Relaxed point defects in Zr2NiFe3 (P63/mmc)

Each is one defect in a periodic cell, named by the atoms that it adds and removes. Nearby atoms may have rearranged, and its site needn't be the most stable one. Unless it was free, the lattice is the bulk crystal's, which may come from another functional.

One Zr vacancy (Fe24Ni8Zr15, net moment 0.3 μB), relaxed in r2SCAN:
47
Lattice="-4.948 0 8.2405 -4.948 0 -8.2405 4.948 -8.5702 0" pbc="T T T"
Fe -1.254 -7.877 -6.171
Fe -2.493 -5.729 -6.18
Fe -3.738 -3.558 -6.204
Fe -4.948 -1.463 -6.195
Zr 0 -5.721 -4.901
Zr -2.476 -1.432 -4.656
Ni -2.47 -4.267 -4.146
Ni -4.948 -0.019 -4.115
Zr -2.428 -7.128 -3.577
Zr -4.948 -2.849 -3.558
Fe -3.721 -5.015 -2.16
Fe 0 -7.128 -2.061
Fe -1.222 -5.026 -2.079
Fe 1.222 -5.026 -2.079
Fe -2.484 -2.838 -2.059
Fe -1.26 -0.717 -2.065
Fe -6.201 -0.721 -2.042
Fe -3.695 -0.721 -2.042
Zr 0 -2.865 -0.514
Zr -2.829 -6.945 -0.42
Zr 2.829 -6.945 -0.42
Zr -4.948 -3.269 -0.42
Ni 0 -8.569 -0.009
Ni -2.408 -4.259 -0.005
Ni 2.408 -4.259 -0.005
Ni 0 -0.078 -0.002
Zr 0 -5.841 0.45
Zr -7.324 -1.373 0.471
Zr -2.572 -1.373 0.471
Fe -1.21 -3.558 2.037
Fe -4.948 -1.473 2.046
Fe -3.694 -7.877 2.07
Fe -1.271 -7.844 2.055
Fe 1.271 -7.844 2.055
Fe -2.455 -5.729 2.061
Fe -6.189 -3.558 2.051
Fe -3.707 -3.558 2.051
Zr 0 -5.716 3.544
Zr -2.472 -1.432 3.585
Ni -2.478 -4.267 4.095
Ni -4.948 -0.027 4.09
Zr -4.948 -2.907 4.632
Zr -2.52 -7.128 4.664
Fe 0 -7.134 6.072
Fe -1.227 -5.015 6.081
Fe -2.464 -2.838 6.182
Fe -3.688 -0.717 6.175

One Fe vacancy (Fe23Ni8Zr16, net moment 1.6 μB), relaxed in r2SCAN:
47
Lattice="-4.948 0 8.2405 -4.948 0 -8.2405 4.948 -8.5702 0" pbc="T T T"
Ni -2.474 -4.289 -8.23
Fe -1.24 -7.839 -6.18
Fe -2.474 -5.731 -6.18
Fe -3.747 -3.561 -6.18
Fe -4.945 -1.44 -6.18
Zr 0.027 -5.717 -4.629
Zr -2.474 -1.405 -4.644
Ni -2.474 -4.289 -4.131
Ni -4.949 -0.003 -4.116
Zr -2.474 -7.135 -3.625
Zr -4.929 -2.859 -3.604
Fe 0 -7.123 -2.06
Fe -3.725 -5.01 -2.063
Fe -1.224 -5.01 -2.063
Fe 1.224 -5.01 -2.057
Fe -2.474 -2.845 -2.052
Fe -6.201 -0.729 -2.069
Fe -3.695 -0.729 -2.051
Fe -1.253 -0.729 -2.051
Zr -2.474 -7.164 -0.584
Zr 2.474 -7.135 -0.495
Zr -4.967 -2.859 -0.517
Zr 0.019 -2.859 -0.517
Ni -2.474 -4.276 -0.005
Ni -4.947 -0.003 -0.005
Ni -0.001 -0.003 -0.005
Zr -4.921 -5.717 0.509
Zr -0.027 -5.717 0.509
Zr -7.422 -1.405 0.524
Zr -2.474 -1.435 0.521
Fe -3.677 -7.819 2.06
Fe -1.271 -7.819 2.06
Fe 1.24 -7.839 2.06
Fe -6.149 -3.561 2.06
Fe -3.717 -3.587 2.06
Fe -1.231 -3.587 2.06
Fe -4.951 -1.44 2.06
Zr -0.027 -5.717 3.612
Zr -2.474 -1.435 3.599
Ni -2.474 -4.276 4.125
Ni -4.947 -0.003 4.125
Zr -4.967 -2.859 4.637
Zr -2.474 -7.164 4.704
Fe 0 -7.123 6.18
Fe -1.224 -5.01 6.183
Fe -2.474 -2.845 6.173
Fe -3.695 -0.729 6.171

One Ni vacancy (Fe24Ni7Zr16), relaxed in r2SCAN:
47
Lattice="-4.948 0 8.2405 -4.948 0 -8.2405 4.948 -8.5702 0" pbc="T T T"
Fe -1.249 -7.85 -6.201
Fe -2.473 -5.736 -6.184
Fe -3.73 -3.559 -6.183
Fe -4.948 -1.442 -6.201
Zr 0 -5.716 -4.636
Zr -2.473 -1.425 -4.628
Ni -2.474 -4.285 -4.12
Ni -4.948 0 -4.112
Zr -2.473 -7.145 -3.613
Zr -4.948 -2.853 -3.609
Fe 0 -7.126 -2.059
Fe -3.729 -5.011 -2.057
Fe -1.221 -5.009 -2.061
Fe 1.221 -5.009 -2.061
Fe -2.473 -2.834 -2.056
Fe -6.203 -0.724 -2.055
Fe -3.693 -0.724 -2.055
Fe -1.249 -0.72 -2.038
Zr -2.461 -7.133 -0.537
Zr 2.461 -7.133 -0.537
Zr -4.948 -2.857 -0.527
Zr 0 -2.873 -0.533
Ni -2.474 -4.285 0
Ni 2.474 -4.285 0
Ni -4.948 0 0
Zr -4.948 -5.698 0.532
Zr 0 -5.713 0.527
Zr -7.41 -1.436 0.536
Zr -2.486 -1.436 0.536
Fe -3.699 -7.85 2.039
Fe -1.255 -7.847 2.055
Fe 1.255 -7.847 2.055
Fe -2.475 -5.736 2.057
Fe -6.169 -3.561 2.061
Fe -3.727 -3.561 2.061
Fe -1.218 -3.559 2.058
Fe -4.948 -1.445 2.059
Zr 0 -5.717 3.609
Zr -2.475 -1.425 3.613
Ni -2.474 -4.285 4.12
Ni -4.948 0 4.113
Zr -2.475 -7.145 4.628
Zr -4.948 -2.854 4.636
Fe 0 -7.128 6.2
Fe -1.219 -5.011 6.183
Fe -2.475 -2.834 6.184
Fe -3.7 -0.72 6.202
